Relaxed crystal structures

CaHfO3 (Im-3), relaxed in r2SCAN:
{"group": "Im-3", "cell": {"a": 8.035}, "sites": [["Ca", "2a", 0, 0, 0], ["Ca", "6b", 0, 0.5, 0.5], ["Hf", "8c", 0.25, 0.25, 0.25], ["O", "24g", 0, 0.2001, 0.29]]}

CaHfO3 (P42mc), relaxed in r2SCAN:
{"group": "P4_2mc", "cell": {"a": 8.014, "c": 8}, "sites": [["Ca", "2c", 0, 0.5, 0.295], ["Ca", "2c", 0, 0.5, 0.7421], ["Ca", "2a", 0, 0, 0.2248], ["Ca", "2b", 0.5, 0.5, 0.2706], ["Hf", "8f", 0.2468, 0.254, -0.0033], ["O", "4d", 0.1919, 0, 0.4527], ["O", "4e", 0.3046, 0.5, 0.5284], ["O", "4d", 0.2967, 0, 0.043], ["O", "4e", 0.2159, 0.5, 0.9266], ["O", "8f", 0.2009, 0.2964, 0.2435]]}

Ca2HfO4 (Pbam), relaxed in HSEsol:
{"group": "Pbam", "cell": {"a": 5.662, "b": 9.766, "c": 3.242}, "sites": [["Ca", "4h", 0.0662, 0.3195, 0.5], ["Hf", "2a", 0, 0, 0], ["O", "4h", 0.2278, 0.0443, 0.5], ["O", "4g", 0.3611, 0.3062, 0]]}

Ca12Hf5GeO24 (P2/m), relaxed in r2SCAN:
{"group": "P2/m", "cell": {"a": 5.703, "b": 9.723, "c": 9.759, "beta": 89.38}, "sites": [["Ca", "4o", 0.0699, 0.1654, 0.3141], ["Ca", "2n", 0.0669, 0.5, 0.3188], ["Ca", "4o", 0.568, 0.1642, 0.1757], ["Ca", "2n", 0.5674, 0.5, 0.1803], ["Ge", "1a", 0, 0, 0], ["Hf", "2i", 0, 0.33, 0], ["Hf", "1g", 0.5, 0, 0.5], ["Hf", "2l", 0.5, 0.3323, 0.5], ["O", "4o", 0.2192, 0.158, 0.046], ["O", "2n", 0.2274, 0.5, 0.0449], ["O", "4o", 0.7294, 0.1654, 0.4532], ["O", "2n", 0.7275, 0.5, 0.4553], ["O", "2m", 0.3683, 0, 0.3048], ["O", "4o", 0.3621, 0.332, 0.3053], ["O", "2m", 0.8753, 0, 0.176], ["O", "4o", 0.8599, 0.3327, 0.1941]]}

Ca12Hf5GeO24 (P2/m), relaxed in r2SCAN:
{"group": "P2/m", "cell": {"a": 14.928, "b": 3.246, "c": 11.356, "beta": 99.94}, "sites": [["Ca", "2n", 0.9236, 0.5, 0.2272], ["Ca", "2n", 0.2464, 0.5, 0.5717], ["Ca", "2n", 0.584, 0.5, 0.9015], ["Ca", "2n", 0.13, 0.5, 0.3095], ["Ca", "2n", 0.4605, 0.5, 0.6444], ["Ca", "2n", 0.8009, 0.5, 0.9701], ["Ge", "1a", 0, 0, 0], ["Hf", "2m", 0.3341, 0, 0.3361], ["Hf", "1c", 0, 0, 0.5], ["Hf", "2m", 0.33, 0, 0.837], ["O", "2n", 0.0539, 0.5, 0.1035], ["O", "2n", 0.3955, 0.5, 0.4404], ["O", "2n", 0.728, 0.5, 0.7696], ["O", "2n", 0.0903, 0.5, 0.5472], ["O", "2n", 0.4219, 0.5, 0.8819], ["O", "2n", 0.7626, 0.5, 0.206], ["O", "2m", 0.8991, 0, 0.0722], ["O", "2m", 0.2229, 0, 0.4196], ["O", "2m", 0.5552, 0, 0.7503], ["O", "2m", 0.0206, 0, 0.3248], ["O", "2m", 0.3492, 0, 0.6616], ["O", "2m", 0.6895, 0, 0.9882]]}

Ca12Hf5GeO24 (P-1), relaxed in r2SCAN:
{"group": "P-1", "cell": {"a": 6.56, "b": 9.722, "c": 9.76, "alpha": 90, "beta": 89.47, "gamma": 60.4}, "sites": [["Ca", "2i", 0.0702, 0.1419, 0.3141], ["Ca", "2i", 0.0686, 0.8119, 0.3149], ["Ca", "2i", 0.0674, 0.4776, 0.3181], ["Ca", "2i", 0.5677, 0.9776, 0.1756], ["Ca", "2i", 0.5699, 0.3086, 0.1781], ["Ca", "2i", 0.5653, 0.6461, 0.1782], ["Ge", "1a", 0, 0, 0], ["Hf", "2i", -0.0007, 0.3299, 0], ["Hf", "1h", 0.5, 0.5, 0.5], ["Hf", "2i", 0.4982, 0.1669, 0.5003], ["O", "2i", 0.2194, 0.0846, 0.0462], ["O", "2i", 0.2184, 0.7693, 0.0459], ["O", "2i", 0.2282, 0.4243, 0.0447], ["O", "2i", 0.7271, 0.2562, 0.4515], ["O", "2i", 0.7295, 0.925, 0.4534], ["O", "2i", 0.7295, 0.5901, 0.4563], ["O", "2i", 0.3647, 0.8786, 0.3068], ["O", "2i", 0.3653, 0.2103, 0.3035], ["O", "2i", 0.3618, 0.5471, 0.3054], ["O", "2i", 0.8747, 0.0415, 0.176], ["O", "2i", 0.8603, 0.3799, 0.1941], ["O", "2i", 0.86, 0.7137, 0.194]]}

Ca3Hf2O7 (Cmc21), relaxed in HSEsol:
{"group": "Cmc2_1", "cell": {"a": 19.645, "b": 5.564, "c": 5.718}, "sites": [["Ca", "4a", 0, 0.2397, 0.05], ["Ca", "8b", 0.1927, 0.2416, 0.9446], ["Hf", "8b", 0.1013, 0.749, -0.0015], ["O", "4a", 0, 0.3536, 0.461], ["O", "8b", 0.1221, 0.4482, 0.2016], ["O", "8b", 0.0795, 0.0529, 0.8022], ["O", "8b", 0.2009, 0.8467, 0.0426]]}

Ca2Ge3O8 (C2/m), relaxed in HSEsol:
{"group": "C2/m", "cell": {"a": 11.043, "b": 5.827, "c": 4.884, "beta": 110.08}, "sites": [["Ca", "4i", 0.7229, 0, 0.6646], ["Ge", "2c", 0, 0, 0.5], ["Ge", "4g", 0, 0.2636, 0], ["O", "8j", 0.0983, 0.2202, 0.3894], ["O", "4i", 0.0967, 0, 0.9035], ["O", "4i", 0.6048, 0, 0.9601]]}

Ca4HfGeO8 (P21/m), relaxed in r2SCAN:
{"group": "P2_1/m", "cell": {"a": 5.797, "b": 6.69, "c": 9.419, "beta": 85.87}, "sites": [["Ca", "4f", 0.0814, -0.0039, 0.3023], ["Ca", "4f", 0.5839, 1.0055, 0.1752], ["Hf", "2e", 0.4992, 0.25, 0.5015], ["Ge", "2e", 0.0879, 0.25, 0.0211], ["O", "4f", 0.2505, 0.0335, 0.056], ["O", "2e", 0.8777, 0.25, 0.1691], ["O", "2e", 0.1134, 0.25, 0.8305], ["O", "4f", 0.7214, 0.0022, 0.439], ["O", "2e", 0.3612, 0.25, 0.3093], ["O", "2e", 0.6315, 0.25, 0.6984]]}

Ca8Hf3GeO16 (P21/m), relaxed in HSEsol:
{"group": "P2_1/m", "cell": {"a": 11.383, "b": 6.539, "c": 10.959, "beta": 119.47}, "sites": [["Ca", "4f", 0.19, 0.9973, 0.3032], ["Ca", "4f", 0.6962, 0.0002, 0.32], ["Ca", "4f", 0.3814, 0.002, 0.1856], ["Ca", "4f", 0.8702, 0.002, 0.1684], ["Hf", "2e", 0.4996, 0.25, -0.0006], ["Hf", "2e", 0.4997, 0.25, 0.5011], ["Hf", "2e", 0.0003, 0.25, 0.5005], ["Ge", "2e", 0.0481, 0.25, 0.0189], ["O", "4f", 0.1502, 0.029, 0.0552], ["O", "2e", 0.019, 0.25, 0.1652], ["O", "2e", 0.976, 0.25, 0.8317], ["O", "4f", 0.6338, 0.0013, 0.0428], ["O", "2e", 0.5332, 0.25, 0.1991], ["O", "2e", 0.4662, 0.25, 0.8], ["O", "4f", 0.5881, 0.0019, 0.4516], ["O", "2e", 0.333, 0.25, 0.3082], ["O", "2e", 0.6671, 0.25, 0.6967], ["O", "4f", 0.0883, 0, 0.4488], ["O", "2e", 0.8368, 0.25, 0.303], ["O", "2e", 0.1635, 0.25, 0.6976]]}

Ca8Hf3GeO16 (P21/m), relaxed in HSEsol:
{"group": "P2_1/m", "cell": {"a": 11.423, "b": 6.549, "c": 9.553, "beta": 87.75}, "sites": [["Ca", "4f", 0.0366, 0.9966, 0.2991], ["Ca", "4f", 0.5375, -0.0001, 0.3186], ["Ca", "4f", 0.29, 0.0019, 0.1942], ["Ca", "4f", 0.7848, 0.0031, 0.163], ["Hf", "2e", 0.4996, 0.25, -0.0007], ["Hf", "2e", 0.2452, 0.25, 0.5139], ["Hf", "2e", 0.7542, 0.25, 0.4875], ["Ge", "2e", 0.0451, 0.25, 0.0233], ["O", "4f", 0.1276, 0.0311, 0.062], ["O", "2e", 0.9369, 0.25, 0.1612], ["O", "2e", 0.0606, 0.25, 0.8376], ["O", "4f", 0.6118, 0.0017, 0.0394], ["O", "2e", 0.4333, 0.25, 0.2012], ["O", "2e", 0.5665, 0.25, 0.7983], ["O", "4f", 0.3598, 0.0005, 0.461], ["O", "2e", 0.1764, 0.25, 0.3208], ["O", "2e", 0.8213, 0.25, 0.6835], ["O", "4f", 0.863, 0.0012, 0.429], ["O", "2e", 0.6836, 0.25, 0.2941], ["O", "2e", 0.3157, 0.25, 0.7077]]}

Ca8Hf3GeO16 (P21/m), relaxed in r2SCAN:
{"group": "P2_1/m", "cell": {"a": 11.524, "b": 6.599, "c": 9.631, "beta": 87.73}, "sites": [["Ca", "4f", 0.0368, 0.9965, 0.2994], ["Ca", "4f", 0.5378, 0.9999, 0.3185], ["Ca", "4f", 0.2906, 0.0019, 0.1947], ["Ca", "4f", 0.7849, 0.0033, 0.1626], ["Hf", "2e", 0.4996, 0.25, 0.9994], ["Hf", "2e", 0.245, 0.25, 0.5141], ["Hf", "2e", 0.7544, 0.25, 0.4874], ["Ge", "2e", 0.0466, 0.25, 0.024], ["O", "4f", 0.1289, 0.0315, 0.0626], ["O", "2e", 0.9377, 0.25, 0.161], ["O", "2e", 0.0606, 0.25, 0.8382], ["O", "4f", 0.6115, 0.0018, 0.0397], ["O", "2e", 0.4338, 0.25, 0.201], ["O", "2e", 0.5659, 0.25, 0.7986], ["O", "4f", 0.3596, 0.0005, 0.4607], ["O", "2e", 0.1766, 0.25, 0.3216], ["O", "2e", 0.821, 0.25, 0.6831], ["O", "4f", 0.8631, 0.0012, 0.4291], ["O", "2e", 0.6841, 0.25, 0.2944], ["O", "2e", 0.3152, 0.25, 0.7075]]}
